Relaxed structures: Pbca PdS2(001) on C2221 BaNb2O6(021)

3 cells of PdS2(001) on 1 of BaNb2O6(021), with [110] along [100]; the film is strained by +2.4% and −0.9% in the plane and −2.0% along its normal. The learned potential PET-MAD placed the film on the substrate, for up to three pairs of terminations. DFT then relaxed up to 6 Å on each side of the interface, with the rest of the substrate held and the rest of the film rigid, and the same atoms of each slab alone.

The interface (16 Ba, 32 Nb, 96 O, 36 Pd and 72 S atoms), relaxed in r2SCAN+rVV10:
252
Lattice="7.7481 0 0 -3.8741 11.9725 0 0 0 56" pbc="T T F"
O 5.537 0.828 6.533
O -2.101 6.919 6.745
O 2.097 7.098 6.84
Ba 3.909 8.933 6.977
Ba 3.977 2.82 7.476
O -3.701 11.83 7.722
Nb 6.024 0.117 8.081
O 1.816 10.146 8.136
O 3.718 0.358 8.347
O -1.725 10.056 8.276
Nb -1.945 6.274 8.386
O -0.006 6.034 8.483
Nb 1.875 6.394 8.457
Nb 1.922 0.054 8.661
O 5.492 4.417 8.747
O 3.922 6.634 8.808
O 2.305 4.535 8.85
O 6.097 1.84 9.033
O 1.598 1.937 8.958
O 3.921 9.239 9.707
O -1.617 7.484 9.991
O 1.68 7.598 9.954
Nb -1.954 9.358 10.062
Nb 1.857 9.671 10.075
O 3.867 2.821 10.307
Nb 6.012 3.237 10.325
Nb 2.042 3.261 10.343
O 2.165 11.517 10.299
O 0.015 3.798 10.387
O -2.111 11.516 10.424
O 0.011 9.773 10.475
Ba 3.848 6.767 11.502
O 1.715 2.061 11.885
O 6.068 2.053 11.893
O 2.195 4.577 11.901
O 5.56 4.559 11.862
O -2.389 9.375 11.947
Ba 3.932 0.357 11.965
Ba 0.003 6.324 11.961
O 2.424 9.407 11.954
Ba 0 0.072 12.469
O -0.004 8.934 13.346
Nb 5.936 3.406 13.447
O 3.878 2.875 13.47
Nb 2.086 3.34 13.472
O -0.008 3.86 13.476
O -2.19 7.15 13.482
O 2.186 7.163 13.456
Nb -2.062 9.168 13.824
Nb 1.788 9.159 13.754
O -1.646 11.094 14.062
O 1.646 11.099 14.065
O 3.882 9.411 14.208
O 1.457 1.831 14.545
O 6.247 1.831 14.545
O 0.008 6.224 14.882
O 2.228 4.54 15.029
O 5.52 4.535 15.026
Nb -2.085 6.476 15.337
Nb 1.812 6.466 15.266
Nb 2.085 0.322 15.618
Nb 5.936 0.256 15.643
O 3.879 0.787 15.621
O -1.688 8.472 15.634
O 1.685 8.485 15.608
O 3.866 11.775 15.614
O 3.87 6.7 15.744
Ba 0 3.59 16.621
Ba 3.874 9.266 17.142
O -1.685 10.987 17.096
O 1.688 10.97 17.12
O 1.688 1.537 17.23
Ba 3.874 3.241 17.207
O -1.457 6.254 17.175
O 1.501 6.254 17.175
O 6.064 1.52 17.254
Ba 0 8.918 17.728
O 3.87 5.807 18.606
Nb 5.96 0.213 18.731
Nb 2.062 0.279 18.706
O 3.866 0.733 18.736
O 1.685 4.023 18.741
O 6.06 4.036 18.715
O 3.878 11.72 18.729
Nb 5.663 6.032 19.013
Nb 1.812 6.041 19.083
O -2.228 7.973 19.324
O 2.228 7.968 19.321
O 0.008 6.284 19.468
O -1.502 10.677 19.804
O 1.457 10.677 19.804
O 3.882 3.097 20.141
O 1.646 1.408 20.285
O 6.102 1.413 20.288
Nb 5.686 3.339 20.526
Nb 1.788 3.349 20.596
O 2.186 5.345 20.894
O 5.558 5.358 20.867
O -0.008 8.648 20.873
Nb -1.812 9.101 20.903
Nb 2.085 9.168 20.877
O 3.878 9.633 20.88
O -0.004 3.573 21.003
Ba 3.874 0.463 21.88
Ba -0.032 0.173 22.398
O 2.429 3.126 22.411
O 5.359 3.126 22.399
Ba -0.007 6.183 22.379
O 2.205 7.945 22.44
O 1.7 10.468 22.446
O -2.169 7.903 22.467
O -1.689 10.424 22.479
Ba 3.895 5.721 22.876
O -0.021 2.743 23.84
O 2.115 0.972 23.915
O 0.041 8.689 23.971
Nb -1.74 9.175 24.026
Nb 2.032 9.319 24
O 3.874 9.677 24.031
O 5.607 0.979 24.051
Nb 1.745 3.125 24.234
Nb 5.676 2.84 24.328
O 6.103 4.886 24.416
O 1.623 5.016 24.382
O 3.858 3.231 24.65
O 1.678 10.657 25.319
O -2.308 7.94 25.442
O -1.602 10.558 25.402
O 3.83 5.821 25.604
O 2.289 8.066 25.589
Nb 1.981 0.485 25.685
Nb -1.878 6.076 25.898
O 0.002 6.479 25.903
O 0.171 0.181 25.993
O 1.734 2.46 26.047
Nb 1.936 6.241 25.999
O 5.953 2.339 26.244
Nb 5.659 0.39 26.269
O 3.743 0.655 26.576
Ba 3.905 9.663 26.883
Ba 3.785 3.5 27.407
O 5.696 5.349 27.513
O 2.08 5.667 27.672
O 2.235 11.653 27.839
S 3.563 0.542 29.811
S 0.536 1.376 29.795
S -0.311 4.482 29.849
S 0.527 9.318 29.772
S 3.552 8.451 29.905
S 4.376 5.344 30.009
Pd 1.613 11.344 30.363
Pd -2.256 11.365 30.42
Pd 1.593 3.351 30.544
Pd -2.271 7.348 30.511
Pd 1.592 7.344 30.474
Pd 5.501 3.372 30.575
S 6.587 1.356 31.006
S -1.168 9.374 30.983
S 3.528 10.235 31.02
S 3.529 2.204 31.109
S -0.344 6.199 31.053
S 2.653 5.371 31.179
S 1.607 0.211 33.535
S 5.485 4.204 33.539
S 1.607 8.2 33.543
S 0.77 11.343 33.549
S 0.767 3.361 33.554
S 4.644 7.358 33.552
Pd -0.317 1.353 34.144
Pd 3.558 1.357 34.145
Pd -0.316 5.349 34.145
Pd 3.556 5.344 34.136
Pd -0.316 9.337 34.153
Pd 3.559 9.338 34.152
S 5.512 2.496 34.757
S 2.469 3.339 34.751
S 1.638 6.487 34.757
S -1.405 7.33 34.751
S -2.236 10.478 34.757
S 2.469 11.32 34.751
S 3.576 0.496 37.242
S 0.533 1.341 37.249
S -0.298 4.487 37.242
S 4.407 5.332 37.249
S 3.576 8.477 37.242
S 0.533 9.323 37.249
Pd 1.623 3.349 37.846
Pd 5.495 3.351 37.844
Pd -2.252 7.34 37.846
Pd 1.621 7.342 37.844
Pd -2.253 11.332 37.844
Pd 1.622 11.331 37.846
S 6.585 1.369 38.442
S 3.546 2.211 38.449
S 2.711 5.359 38.442
S -0.328 6.201 38.449
S -1.163 9.35 38.442
S 3.546 10.192 38.449
S 1.608 0.221 40.942
S 0.772 3.365 40.948
S 5.482 4.212 40.942
S 4.646 7.356 40.948
S 1.608 8.203 40.942
S 0.772 11.347 40.948
Pd -0.316 1.355 41.543
Pd 3.559 1.359 41.546
Pd -0.315 5.349 41.546
Pd 3.558 5.346 41.543
Pd -0.316 9.336 41.543
Pd 3.559 9.34 41.546
S 5.512 2.496 42.147
S 2.469 3.339 42.14
S 1.638 6.487 42.147
S -1.405 7.33 42.14
S -2.236 10.478 42.147
S 2.469 11.32 42.14
S 3.576 0.496 44.631
S 0.533 1.341 44.638
S -0.298 4.487 44.631
S 4.407 5.332 44.638
S 3.576 8.477 44.631
S 0.533 9.323 44.638
Pd 1.623 3.349 45.236
Pd 5.495 3.351 45.233
Pd -2.252 7.34 45.236
Pd 1.621 7.342 45.233
Pd -2.253 11.332 45.233
Pd 1.622 11.331 45.236
S 6.582 1.365 45.823
S 3.547 2.209 45.831
S 2.708 5.356 45.823
S -0.327 6.2 45.831
S -1.166 9.346 45.823
S 3.547 10.191 45.831
S 1.615 0.221 48.306
S 0.775 3.365 48.311
S 5.489 4.211 48.306
S 4.649 7.356 48.311
S 1.615 8.202 48.306
S 0.774 11.347 48.311
Pd -0.322 1.354 48.868
Pd 3.57 1.37 48.867
Pd 3.553 5.345 48.868
Pd -0.304 5.361 48.867
Pd -0.321 9.335 48.868
Pd 3.57 9.351 48.867
S 5.52 2.5 49.514
S 2.475 3.337 49.5
S 1.645 6.491 49.514
S -1.399 7.327 49.5
S -2.228 10.482 49.514
S 2.475 11.318 49.5

The strained slab of Pbca PdS2(001) alone (36 Pd and 72 S atoms), relaxed in r2SCAN+rVV10:
108
Lattice="7.7481 0 0 -3.8741 11.9725 0 0 0 33.6" pbc="T T F"
S 3.578 0.498 6.956
S 0.545 1.345 6.966
S -0.296 4.489 6.955
S 4.42 5.336 6.967
S 3.577 8.479 6.956
S 0.545 9.326 6.966
Pd 1.612 3.347 7.609
Pd 5.506 3.366 7.61
Pd -2.263 7.338 7.609
Pd 1.631 7.357 7.61
Pd -2.242 11.349 7.61
Pd 1.612 11.328 7.609
S 6.582 1.371 8.162
S 3.547 2.214 8.173
S 2.708 5.362 8.162
S -0.327 6.205 8.173
S -1.166 9.353 8.162
S 3.548 10.196 8.173
S 1.61 0.219 10.642
S 5.484 4.21 10.642
S 1.61 8.201 10.642
S 0.77 3.366 10.653
S 4.644 7.357 10.653
S 0.77 11.348 10.653
Pd -0.315 1.357 11.246
Pd 3.561 1.361 11.247
Pd 3.559 5.348 11.246
Pd -0.313 5.352 11.247
Pd -0.315 9.339 11.246
Pd 3.561 9.343 11.247
S 2.471 3.342 11.848
S -1.403 7.333 11.848
S 2.471 11.324 11.848
S 5.514 2.5 11.855
S 1.641 6.491 11.855
S -2.234 10.481 11.855
S 3.578 0.499 14.339
S 0.536 1.345 14.347
S -0.296 4.49 14.339
S 4.41 5.335 14.347
S 3.578 8.481 14.339
S 0.536 9.326 14.347
Pd 1.625 3.352 14.944
Pd 5.498 3.354 14.942
Pd -2.249 7.343 14.944
Pd 1.624 7.345 14.942
Pd -2.25 11.336 14.942
Pd 1.625 11.334 14.944
S 6.588 1.372 15.54
S 3.548 2.214 15.546
S 2.713 5.363 15.54
S -0.326 6.205 15.546
S -1.161 9.354 15.54
S 3.548 10.195 15.546
S 1.61 0.224 18.04
S 0.774 3.368 18.046
S 5.484 4.215 18.04
S 4.648 7.359 18.046
S 1.61 8.206 18.04
S 0.774 11.35 18.046
Pd -0.314 1.358 18.641
Pd 3.561 1.362 18.644
Pd 3.56 5.349 18.641
Pd -0.313 5.353 18.644
Pd -0.314 9.34 18.641
Pd 3.561 9.344 18.644
S 5.514 2.5 19.244
S 2.471 3.342 19.238
S 1.641 6.491 19.244
S -1.403 7.333 19.238
S -2.234 10.481 19.244
S 2.471 11.324 19.238
S 3.578 0.499 21.729
S 0.536 1.345 21.736
S -0.296 4.49 21.729
S 4.41 5.335 21.736
S 3.578 8.481 21.729
S 0.536 9.326 21.736
Pd 1.625 3.352 22.334
Pd 5.498 3.354 22.331
Pd -2.249 7.343 22.334
Pd 1.624 7.345 22.331
Pd -2.25 11.336 22.331
Pd 1.625 11.334 22.334
S 6.584 1.368 22.921
S 3.55 2.213 22.929
S 2.71 5.359 22.921
S -0.324 6.204 22.929
S -1.164 9.35 22.921
S 3.55 10.194 22.929
S 1.618 0.224 25.404
S 0.777 3.368 25.409
S 5.492 4.215 25.404
S 4.651 7.359 25.409
S 1.618 8.206 25.404
S 0.777 11.35 25.409
Pd -0.319 1.357 25.966
Pd 3.572 1.373 25.965
Pd 3.555 5.348 25.966
Pd -0.302 5.364 25.965
Pd -0.319 9.339 25.966
Pd 3.572 9.355 25.965
S 5.522 2.503 26.611
S 2.477 3.34 26.597
S 1.648 6.494 26.611
S -1.397 7.331 26.597
S -2.226 10.485 26.611
S 2.477 11.322 26.597
